Relaxed crystal structures

Sr7Au5 (C2/m), relaxed in r2SCAN+rVV10:
{"group": "C2/m", "cell": {"a": 14.708, "b": 4.317, "c": 13.389, "beta": 104.91}, "sites": [["Sr", "2a", 0, 0, 0], ["Sr", "4i", 0.1563, 0, 0.5487], ["Sr", "4i", 0.2428, 0, 0.8552], ["Sr", "4i", 0.4624, 0, 0.7166], ["Au", "2d", 0, 0.5, 0.5], ["Au", "4i", 0.2008, 0, 0.3109], ["Au", "4i", 0.382, 0, 0.0763]]}
